Relaxed structures: P-62m TaN(10-11) on F-43m BeS(110)

3 cells of TaN(10-11) on 5 of BeS(110), with [2-1-1-3] along [1-1-2]; the film is strained by +4.3% and −3.8% in the plane and +0.2% along its normal. The learned potential PET-MAD placed the film on the substrate, for up to three pairs of terminations. DFT then relaxed up to 6 Å on each side of the interface, with the rest of the substrate held and the rest of the film rigid, and the same atoms of each slab alone.

The interface (55 Be, 45 N, 55 S and 45 Ta atoms), relaxed in r2SCAN+rVV10:
200
Lattice="3.4399 4.8647 0 -10.3196 9.7294 0 0 0 44.8" pbc="T T F"
S -1.722 3.59 7.286
S 1.717 3.59 7.286
S -8.602 8.455 7.286
S -5.162 8.455 7.286
S -1.722 8.455 7.286
Be -3.442 4.526 7.778
Be -0.002 4.526 7.778
Be -6.882 9.39 7.778
Be -3.442 9.39 7.778
Be -6.882 14.255 7.778
Be -1.718 2.434 9.036
Be 1.722 2.434 9.036
Be -5.158 7.299 9.036
Be -1.718 7.299 9.036
Be -5.158 12.164 9.036
S 0.002 1.22 9.094
S -3.438 6.085 9.094
S 0.002 6.085 9.094
S -6.878 10.949 9.094
S -3.438 10.949 9.094
S -1.72 3.641 10.792
S 1.72 3.641 10.792
Be -3.439 4.861 10.823
Be 0.001 4.861 10.823
S -8.599 8.506 10.792
S -5.159 8.506 10.792
S -1.719 8.506 10.792
Be -6.879 9.726 10.823
Be -3.439 9.726 10.823
Be -6.879 14.591 10.823
S 0 1.216 12.516
Be -1.72 2.432 12.516
Be 1.72 2.432 12.516
S -3.44 6.081 12.516
S 0 6.081 12.516
Be -5.16 7.297 12.516
Be -1.72 7.297 12.516
S -6.88 10.946 12.516
S -3.44 10.946 12.516
Be -5.16 12.162 12.516
Be 0 0 14.236
S -1.72 3.648 14.236
S 1.72 3.648 14.236
Be -3.44 4.865 14.236
Be 0 4.865 14.236
S -8.6 8.513 14.236
S -5.16 8.513 14.236
S -1.72 8.513 14.236
Be -6.88 9.729 14.236
Be -3.44 9.729 14.236
S 0 1.216 15.956
Be -1.72 2.432 15.956
Be 1.72 2.432 15.956
S -3.44 6.081 15.956
S 0 6.081 15.956
Be -5.16 7.297 15.956
Be -1.72 7.297 15.956
S -6.88 10.946 15.956
S -3.44 10.946 15.956
Be -5.16 12.162 15.956
Be 0 0 17.676
S -1.72 3.648 17.676
S 1.72 3.648 17.676
Be -3.44 4.865 17.676
Be 0 4.865 17.676
S -8.6 8.513 17.676
S -5.16 8.513 17.676
S -1.72 8.513 17.676
Be -6.88 9.729 17.676
Be -3.44 9.729 17.676
S 0 1.216 19.396
Be -1.72 2.432 19.396
Be 1.72 2.432 19.396
S -3.44 6.081 19.396
S 0 6.081 19.396
Be -5.16 7.297 19.396
Be -1.72 7.297 19.396
S -6.88 10.946 19.396
S -3.44 10.946 19.396
Be -5.16 12.162 19.396
S -1.692 3.674 21.135
S 1.712 3.655 21.081
Be -3.396 4.89 21.142
Be 0.009 4.913 21.141
Be 3.425 4.85 21.081
S -8.618 8.512 21.109
S -5.173 8.453 21.094
Be -6.875 9.697 21.102
Be -3.477 9.686 21.098
S -1.7 8.549 21.173
Be -8.569 12.077 22.717
S 0.021 1.197 22.758
Be -5.19 7.15 22.761
S -6.892 10.881 22.819
S -3.548 10.909 22.791
Be -5.226 12.167 22.8
Be -1.624 2.448 22.851
S -3.351 6.129 22.87
S 0.047 6.178 22.872
Be -1.673 7.415 22.962
S 1.796 3.521 24.368
Be 0.255 4.8 24.41
S -5.397 8.33 24.368
Be -4.431 10.053 24.45
Be 3.307 4.908 24.489
Be -7.015 9.556 24.486
Be -3.113 5.029 24.626
S -1.449 3.572 24.662
S -8.72 8.448 24.659
S -1.61 8.77 24.864
N -4.729 10.556 25.947
N -0.272 0.701 25.98
N -2.726 5.642 26.076
Ta -8.631 10.282 26.533
Ta -0.798 5.343 26.609
Ta -2.874 10.257 26.65
Ta 2.238 3.907 26.885
Ta -5.658 8.859 26.852
N -7.189 11.803 26.935
Ta -3.416 3.827 26.956
N 0.759 6.84 26.98
N -4.942 6.926 26.995
Ta -0.659 2.297 27.268
Ta -2.95 7.28 27.325
Ta -5.188 12.127 27.257
N -7.454 9.058 27.815
N 0.478 4.156 27.853
N -1.737 9.059 27.934
N 0.96 1.4 28.394
N -3.628 11.168 28.424
N -1.369 6.283 28.475
Ta 0.675 6.1 28.947
Ta -7.313 11.013 28.917
Ta -5.033 6.157 28.982
N -5.831 12.479 29.342
Ta -6.699 14.354 29.333
N -1.252 2.708 29.364
Ta -2.103 4.603 29.375
N -3.545 7.621 29.378
Ta -4.4 9.521 29.351
Ta 0.773 3.127 29.731
Ta -7.249 8.035 29.726
Ta -1.51 8.011 29.759
N -3.842 4.933 30.334
N 1.886 4.912 30.32
N -6.141 9.801 30.317
N 0.033 6.983 30.847
N -7.992 11.847 30.829
N -5.708 6.998 30.852
Ta -1.366 1.968 31.395
Ta -3.66 6.846 31.407
Ta -5.952 11.708 31.389
N 0.106 3.454 31.796
Ta -0.723 5.339 31.779
N -7.92 8.319 31.796
N -2.187 8.319 31.796
Ta -8.749 10.204 31.779
Ta -3.016 10.204 31.779
Ta -3.58 3.852 32.197
Ta 2.154 3.852 32.197
Ta -5.873 8.716 32.197
N -0.163 0.781 32.751
N -2.457 5.646 32.751
N -4.75 10.51 32.751
N -2.035 2.835 33.29
N -4.328 7.7 33.29
N -6.622 12.565 33.29
Ta 0.008 2.705 33.846
Ta -8.019 7.57 33.846
Ta -2.286 7.57 33.846
Ta -5.045 6.044 34.231
Ta 0.688 6.044 34.231
Ta -7.338 10.909 34.231
N -4.229 4.152 34.254
N 1.504 4.152 34.254
N -6.522 9.017 34.254
Ta -2.19 4.561 34.629
Ta -4.483 9.426 34.629
Ta -6.776 14.291 34.629
N -1.089 6.352 35.156
N -9.115 11.216 35.156
N -3.382 11.216 35.156
N -0.654 3.531 35.762
N -8.681 8.396 35.762
N -2.948 8.396 35.762
Ta 1.462 3.482 36.312
Ta -6.564 8.347 36.312
Ta -0.831 8.347 36.312
Ta -1.456 1.843 36.627
Ta -3.749 6.707 36.627
Ta -6.042 11.572 36.627
N -2.82 4.926 36.769
N 2.913 4.926 36.769
N -5.113 9.791 36.769
Ta -0.789 5.39 36.929
Ta -8.816 10.255 36.929
Ta -3.083 10.255 36.929
N -5.473 6.984 37.513
N 0.26 6.984 37.513
N -7.766 11.848 37.513

The strained slab of P-62m TaN(10-11) alone (45 N and 45 Ta atoms), relaxed in r2SCAN+rVV10:
90
Lattice="3.4399 4.8647 0 -10.3196 9.7294 0 0 0 25.6" pbc="T T F"
N -0.296 0.641 7.094
N -2.59 5.506 7.094
N -4.883 10.371 7.094
Ta -0.716 5.359 7.64
Ta -8.742 10.224 7.64
Ta -3.009 10.224 7.64
N -4.937 6.854 7.912
N 0.796 6.854 7.912
N -7.231 11.719 7.912
Ta -3.366 3.894 7.966
Ta 2.367 3.895 7.966
Ta -5.659 8.759 7.966
Ta -0.634 2.353 8.272
Ta -2.927 7.217 8.272
Ta -5.221 12.082 8.272
N 0.576 4.17 8.904
N -7.45 9.035 8.904
N -1.717 9.035 8.904
N -1.312 6.215 9.442
N -9.338 11.08 9.442
N -3.605 11.08 9.442
Ta -4.998 6.078 9.965
Ta 0.735 6.078 9.965
Ta -7.291 10.942 9.965
N -1.204 2.682 10.362
Ta -2.067 4.558 10.366
N -3.497 7.547 10.362
Ta -4.361 9.422 10.366
N -5.79 12.411 10.362
Ta -6.654 14.287 10.366
Ta 0.819 3.098 10.75
Ta -7.207 7.963 10.75
Ta -1.474 7.963 10.751
N -3.811 4.877 11.338
N 1.923 4.877 11.338
N -6.104 9.742 11.338
N -5.664 6.935 11.855
N 0.069 6.935 11.855
N -7.958 11.799 11.855
Ta -1.328 1.924 12.402
Ta -3.621 6.789 12.402
Ta -5.914 11.654 12.402
N 0.147 3.402 12.807
Ta -0.682 5.287 12.79
N -7.879 8.267 12.807
N -2.146 8.267 12.807
Ta -8.708 10.152 12.79
Ta -2.975 10.152 12.79
Ta -3.539 3.8 13.209
Ta 2.195 3.8 13.209
Ta -5.832 8.665 13.209
N -0.122 0.729 13.762
N -2.416 5.594 13.762
N -4.709 10.458 13.762
N -1.994 2.783 14.302
N -4.287 7.648 14.302
N -6.581 12.513 14.302
Ta 0.049 2.654 14.858
Ta -2.245 7.518 14.858
Ta -4.538 12.383 14.858
Ta -5.004 5.992 15.242
Ta 0.729 5.992 15.242
Ta -7.298 10.857 15.242
N -4.188 4.1 15.265
N 1.545 4.1 15.265
N -6.481 8.965 15.265
Ta -2.149 4.509 15.64
Ta -4.442 9.374 15.64
Ta -6.735 14.239 15.64
N -1.048 6.3 16.168
N -9.074 11.165 16.168
N -3.341 11.165 16.168
N -0.613 3.48 16.773
N -8.64 8.344 16.773
N -2.907 8.344 16.773
Ta 1.503 3.431 17.323
Ta -6.523 8.295 17.323
Ta -0.79 8.295 17.323
Ta -1.415 1.791 17.638
Ta -3.708 6.655 17.638
Ta -6.001 11.52 17.638
N -2.779 4.874 17.78
N 2.954 4.874 17.78
N -5.072 9.739 17.78
Ta -0.748 5.338 17.94
Ta -8.775 10.203 17.94
Ta -3.042 10.203 17.94
N -5.432 6.932 18.524
N 0.301 6.932 18.524
N -7.725 11.797 18.524
